Relaxed structures: F-43m AlP(110) on P31c Si3N4(10-10)

2 cells of AlP(110) on 1 of Si3N4(10-10), with [001] along [0001]; the film is strained by +2.8% and +0.2% in the plane and −0.9% along its normal. The learned potential PET-MAD placed the film on the substrate, for up to three pairs of terminations. DFT then relaxed up to 6 Å on each side of the interface, with the rest of the substrate held and the rest of the film rigid, and the same atoms of each slab alone.

The strained slab of F-43m AlP(110) alone (20 Al and 20 P atoms), relaxed in r2SCAN+rVV10:
40
Lattice="5.6136 0 0 0 7.7442 0 0 0 30.72" pbc="T T F"
P 1.007 3.041 6.609
P 1.007 6.913 6.609
Al 5.51 1.106 7.209
Al 5.508 4.978 7.21
Al 2.299 3.038 8.591
Al 2.298 6.911 8.591
P 3.688 1.103 8.672
P 3.687 4.975 8.674
Al 5.118 1.099 10.598
P 0.908 3.036 10.564
Al 5.118 4.972 10.598
P 0.908 6.908 10.565
P 3.693 1.094 12.49
Al 2.299 3.03 12.489
P 3.693 4.966 12.49
Al 2.299 6.902 12.489
Al 5.105 1.094 14.403
P 0.886 3.03 14.404
Al 5.105 4.966 14.403
P 0.886 6.902 14.404
P 3.693 1.094 16.318
Al 2.299 3.03 16.317
P 3.693 4.966 16.318
Al 2.299 6.902 16.317
Al 5.105 1.094 18.231
P 0.886 3.03 18.232
Al 5.105 4.966 18.231
P 0.886 6.902 18.232
Al 2.313 3.032 20.122
Al 2.313 6.904 20.122
P 3.719 1.096 20.157
P 3.719 4.968 20.157
P 0.888 3.029 22.049
P 0.888 6.901 22.049
Al 5.109 1.092 22.128
Al 5.109 4.965 22.128
Al 2.709 3.031 23.513
Al 2.709 6.903 23.513
P 3.822 1.093 24.111
P 3.822 4.965 24.111

The interface (20 Al, 48 N, 20 P and 36 Si atoms), relaxed in r2SCAN+rVV10:
124
Lattice="5.6136 0 0 0 7.7442 0 0 0 51.84" pbc="T T F"
N 0.843 6.242 6.515
N 1.518 1.291 6.698
N 2.784 3.973 7.096
Si 0.678 0.008 7.206
Si 1.839 5.329 7.398
Si 1.753 2.566 7.707
Si 4.159 3.574 8.365
N 0.137 2.799 8.603
N 5.445 0 8.748
N 3.015 2.407 8.905
N 1.544 5.553 9.072
N 4.273 5.07 9.27
Si 5.596 6.179 9.525
Si 5.58 1.431 9.793
Si 2.796 5.232 10.188
Si 2.785 2.238 10.555
N 1.443 1.181 10.767
N 4.348 1.651 11.054
N 2.494 3.848 11.159
N 0.181 6.541 11.213
N 2.994 6.516 11.308
Si 1.587 7.454 11.67
Si 4.447 6.429 12.255
Si 4.447 1.629 12.798
Si 2.806 4.094 12.827
N 4.337 4.9 13.071
N 1.644 0 13.376
N 4.45 0 13.376
N 0.218 2.452 13.397
N 3.025 2.452 13.355
N 1.53 4.9 13.681
Si 5.612 4.094 13.926
Si 1.64 1.629 13.954
Si 1.64 6.429 14.498
Si 4.447 7.431 15.076
N 0.218 6.5 15.489
N 3.025 6.536 15.51
N 5.298 3.872 15.612
N 1.53 1.687 15.687
N 4.337 1.158 15.992
Si 5.612 2.301 16.263
Si 5.612 5.221 16.647
Si 2.806 1.349 16.812
Si 2.806 6.173 17.196
N 1.53 5.03 17.467
N 2.491 0 17.847
N 4.337 5.559 17.772
N 0.218 2.664 17.949
N 3.025 2.628 17.97
Si 1.64 3.558 18.383
Si 4.447 2.557 18.962
Si 2.806 0.222 19.533
Si 4.447 5.501 19.505
N 4.337 1.028 19.778
N 1.644 3.872 20.083
N 4.45 3.872 20.083
N 0.218 6.324 20.104
N 3.025 6.324 20.062
N 1.53 1.028 20.388
Si 5.612 0.222 20.633
Si 1.64 5.501 20.661
Si 1.628 2.563 21.186
Si 4.428 3.574 21.794
N 0.208 2.628 22.168
N 2.987 2.689 22.214
N 5.348 7.724 22.327
N 1.534 5.535 22.396
N 4.333 5.039 22.724
Si 0.024 6.152 23.008
Si 0.009 1.352 23.313
Si 2.805 5.296 23.556
Si 2.748 2.355 23.894
N 1.462 1.229 24.299
N 4.316 1.745 24.337
N 2.503 3.919 24.601
N 3.02 6.658 24.607
N 0.237 6.456 24.707
Si 1.596 7.447 25.218
Si 4.415 6.532 25.706
Si 4.449 1.494 25.988
Si 2.889 4.033 26.28
N 4.703 0.093 26.715
N 3.92 5.282 26.713
N 3.621 2.611 26.793
P 1.729 7.721 27.734
P 1.461 4.015 28.082
Al 3.063 5.841 28.241
Al 2.79 2.047 28.316
Al 0.18 0.035 29.654
P 4.409 1.946 29.988
Al 0.068 3.94 29.961
P 4.43 5.91 30.075
P 1.533 0.069 31.724
P 1.587 3.917 31.81
Al 2.969 1.958 31.86
Al 2.928 5.901 31.88
Al 0.172 0.057 33.739
P 4.391 1.993 33.739
Al 0.172 3.929 33.739
P 4.391 5.865 33.739
P 1.584 0.057 35.653
Al 2.979 1.993 35.653
P 1.584 3.929 35.653
Al 2.979 5.865 35.653
Al 0.172 0.057 37.567
P 4.391 1.993 37.567
Al 0.172 3.929 37.567
P 4.391 5.865 37.567
P 1.584 0.057 39.481
Al 2.979 1.993 39.481
P 1.584 3.929 39.481
Al 2.979 5.865 39.481
Al 0.157 0.059 41.371
P 4.365 1.995 41.406
Al 0.157 3.931 41.371
P 4.365 5.867 41.406
P 1.583 0.056 43.298
P 1.583 3.928 43.298
Al 2.976 1.992 43.377
Al 2.976 5.864 43.377
Al 5.375 0.058 44.763
Al 5.375 3.93 44.763
P 4.262 1.992 45.361
P 4.262 5.864 45.361
